Relaxed structures: F-43m SiC(110) on Pa-3 PtAs2(110)

4 cells of SiC(110) on 1 of PtAs2(110), with [1-10] along [001]; the film is strained by −2.5% and −2.5% in the plane and +1.0% along its normal. The learned potential PET-MAD placed the film on the substrate, for up to three pairs of terminations. DFT then relaxed up to 6 Å on each side of the interface, with the rest of the substrate held and the rest of the film rigid, and the same atoms of each slab alone.

The interface (44 As, 48 C, 22 Pt and 48 Si atoms), relaxed in r2SCAN+rVV10:
162
Lattice="5.9958 0 0 0 8.4793 0 0 0 56" pbc="T T F"
As 3.774 0.871 7.441
As 2.268 5.168 8.255
Pt 5.856 0.208 8.538
As 3.786 3.196 8.486
Pt 0.057 4.231 8.569
As 2.261 0.057 9.248
As 5.275 6.431 9.357
Pt 2.998 6.35 10.405
As 0.74 3.08 10.538
As 5.269 1.182 10.634
Pt 2.988 2.118 10.618
As 0.675 6.37 11.398
As 3.682 4.28 11.649
Pt 5.993 4.26 12.618
As 3.687 7.456 12.6
Pt 5.995 8.452 12.649
As 2.298 0.934 12.666
As 2.301 4.24 13.618
As 5.299 2.12 13.766
Pt 2.998 2.12 14.752
As 5.299 5.373 14.752
Pt 2.998 6.359 14.752
As 0.697 7.346 14.752
As 0.697 2.12 15.738
As 3.695 0 15.886
Pt 0 0 16.872
As 3.695 3.254 16.872
Pt 0 4.24 16.872
As 2.301 5.226 16.872
As 2.301 0 17.858
As 5.299 6.359 18.006
As 5.299 1.134 18.992
Pt 2.998 2.12 18.992
As 0.697 3.106 18.992
Pt 2.998 6.359 18.992
As 0.697 6.359 19.978
As 3.695 4.24 20.126
Pt 0 0 21.112
As 2.301 0.986 21.112
Pt 0 4.24 21.112
As 3.695 7.493 21.112
As 2.301 4.24 22.098
As 5.299 2.12 22.246
Pt 2.998 2.12 23.232
As 5.299 5.373 23.232
Pt 2.998 6.359 23.232
As 0.697 7.346 23.232
As 0.697 2.12 24.218
As 3.695 0 24.365
Pt 5.994 0.015 25.346
As 2.301 5.207 25.33
As 3.7 3.235 25.358
Pt 0.006 4.232 25.36
As 2.291 0.014 26.318
As 5.327 6.371 26.44
Pt 3.03 6.367 27.384
As 5.294 1.121 27.527
Pt 3.004 2.115 27.489
As 0.695 3.073 27.51
As 0.743 6.326 28.389
As 3.842 4.262 28.482
As 3.779 7.491 29.449
As 2.223 0.774 29.598
Pt 0.058 4.192 29.632
Pt 0.019 8.302 29.629
As 2.39 4.137 30.302
C 5.192 1.296 31.368
Si 0.617 2.437 31.444
C 5.311 5.419 31.434
Si 0.677 6.653 31.433
C 2.183 1.375 31.474
Si 3.689 2.399 31.542
Si 3.805 6.468 31.513
C 2.237 5.567 31.572
Si 2.226 0.229 32.973
Si 5.23 0.273 32.963
Si 5.265 4.484 33.036
C 3.751 7.642 32.977
C 0.727 7.657 33.017
C 0.746 3.402 33.058
C 3.749 3.433 33.081
Si 2.225 4.493 33.115
C 2.248 1.272 34.554
C 5.236 1.279 34.566
Si 0.744 2.346 34.58
Si 3.744 2.356 34.597
C 5.238 5.543 34.583
C 2.235 5.555 34.619
Si 0.732 6.628 34.584
Si 3.744 6.621 34.576
Si 2.241 0.248 36.127
Si 5.238 0.251 36.129
C 0.742 3.404 36.131
C 3.738 3.41 36.14
Si 2.238 4.487 36.148
Si 5.239 4.488 36.132
C 0.74 7.658 36.139
C 3.741 7.655 36.132
C 2.24 1.291 37.687
C 5.238 1.291 37.687
Si 0.741 2.369 37.687
Si 3.739 2.369 37.687
C 2.24 5.53 37.687
C 5.238 5.53 37.687
Si 0.741 6.608 37.687
Si 3.739 6.608 37.687
Si 2.24 0.249 39.24
Si 5.238 0.249 39.24
C 0.742 3.411 39.24
C 3.739 3.411 39.24
Si 2.24 4.488 39.24
Si 5.238 4.488 39.24
C 0.742 7.65 39.24
C 3.739 7.65 39.24
C 2.24 1.291 40.793
C 5.238 1.291 40.793
Si 0.741 2.369 40.793
Si 3.739 2.369 40.793
C 2.24 5.53 40.793
C 5.238 5.53 40.793
Si 0.741 6.608 40.793
Si 3.739 6.608 40.793
Si 2.24 0.249 42.346
Si 5.238 0.249 42.346
C 0.742 3.411 42.346
C 3.739 3.411 42.346
Si 2.24 4.488 42.346
Si 5.238 4.488 42.346
C 0.742 7.65 42.346
C 3.739 7.65 42.346
C 2.24 1.295 43.891
C 5.238 1.295 43.891
Si 0.742 2.371 43.898
Si 3.74 2.371 43.898
C 2.24 5.534 43.891
C 5.238 5.534 43.891
Si 0.742 6.611 43.898
Si 3.74 6.611 43.898
Si 2.24 0.246 45.426
Si 5.238 0.246 45.426
Si 2.24 4.486 45.426
Si 5.238 4.486 45.426
C 0.741 3.408 45.453
C 3.738 3.408 45.453
C 0.741 7.647 45.453
C 3.738 7.647 45.453
C 2.238 1.313 46.997
C 5.236 1.313 46.997
Si 0.739 2.373 47.044
Si 3.737 2.373 47.044
C 2.238 5.553 46.997
C 5.236 5.553 46.997
Si 0.739 6.613 47.044
Si 3.737 6.613 47.044
Si 2.235 0.032 48.313
Si 5.233 0.032 48.313
Si 2.235 4.272 48.313
Si 5.233 4.272 48.313
C 0.738 3.423 48.569
C 3.735 3.423 48.569
C 0.738 7.662 48.569
C 3.735 7.662 48.569

The strained slab of F-43m SiC(110) alone (48 C and 48 Si atoms), relaxed in r2SCAN+rVV10:
96
Lattice="5.9958 0 0 0 8.4793 0 0 0 30.24" pbc="T T F"
C 2.256 1.29 6.542
C 5.254 1.29 6.542
C 2.256 5.529 6.542
C 5.254 5.53 6.542
Si 0.757 2.166 6.799
Si 3.755 2.166 6.8
Si 0.757 6.406 6.799
Si 3.755 6.406 6.799
Si 2.256 0.255 8.077
Si 5.254 0.256 8.077
C 0.757 3.434 8.123
C 3.755 3.434 8.123
Si 2.256 4.495 8.077
Si 5.254 4.495 8.077
C 0.757 7.673 8.123
C 3.756 7.674 8.123
C 2.256 1.288 9.676
C 5.255 1.289 9.676
Si 0.758 2.368 9.699
Si 3.755 2.368 9.699
C 2.256 5.528 9.677
C 5.254 5.529 9.675
Si 0.758 6.608 9.699
Si 3.755 6.608 9.698
Si 2.256 0.258 11.234
Si 5.254 0.258 11.234
C 0.757 3.42 11.24
C 3.756 3.42 11.239
Si 2.257 4.497 11.234
Si 5.254 4.498 11.233
C 0.757 7.659 11.239
C 3.755 7.659 11.239
C 2.256 1.296 12.791
C 5.253 1.296 12.791
Si 0.756 2.374 12.791
Si 3.754 2.374 12.791
C 2.256 5.536 12.791
C 5.253 5.536 12.791
Si 0.756 6.614 12.791
Si 3.754 6.614 12.791
Si 2.255 0.254 14.344
Si 5.253 0.254 14.344
C 0.757 3.416 14.344
C 3.754 3.416 14.344
Si 2.255 4.494 14.344
Si 5.253 4.494 14.344
C 0.757 7.656 14.344
C 3.754 7.656 14.344
C 2.256 1.296 15.897
C 5.253 1.296 15.897
Si 0.756 2.374 15.897
Si 3.754 2.374 15.897
C 2.256 5.536 15.897
C 5.253 5.536 15.897
Si 0.756 6.614 15.897
Si 3.754 6.614 15.897
Si 2.255 0.254 17.45
Si 5.253 0.254 17.45
C 0.757 3.416 17.45
C 3.754 3.416 17.45
Si 2.255 4.494 17.45
Si 5.253 4.494 17.45
C 0.757 7.656 17.45
C 3.754 7.656 17.45
C 2.256 1.3 18.996
C 5.253 1.3 18.996
Si 0.757 2.377 19.003
Si 3.755 2.377 19.003
C 2.256 5.54 18.996
C 5.253 5.54 18.996
Si 0.757 6.617 19.003
Si 3.755 6.617 19.003
Si 2.255 0.252 20.53
Si 5.253 0.252 20.53
Si 2.255 4.491 20.53
Si 5.253 4.491 20.53
C 0.755 3.413 20.558
C 3.753 3.413 20.558
C 0.755 7.653 20.558
C 3.753 7.653 20.558
C 2.253 1.319 22.101
C 5.251 1.319 22.101
Si 0.754 2.378 22.149
Si 3.752 2.378 22.149
C 2.253 5.558 22.101
C 5.251 5.558 22.101
Si 0.754 6.618 22.149
Si 3.752 6.618 22.149
Si 2.25 0.038 23.418
Si 5.248 0.038 23.418
Si 2.25 4.277 23.418
Si 5.248 4.277 23.418
C 0.753 3.428 23.674
C 3.75 3.428 23.674
C 0.753 7.668 23.674
C 3.75 7.668 23.674
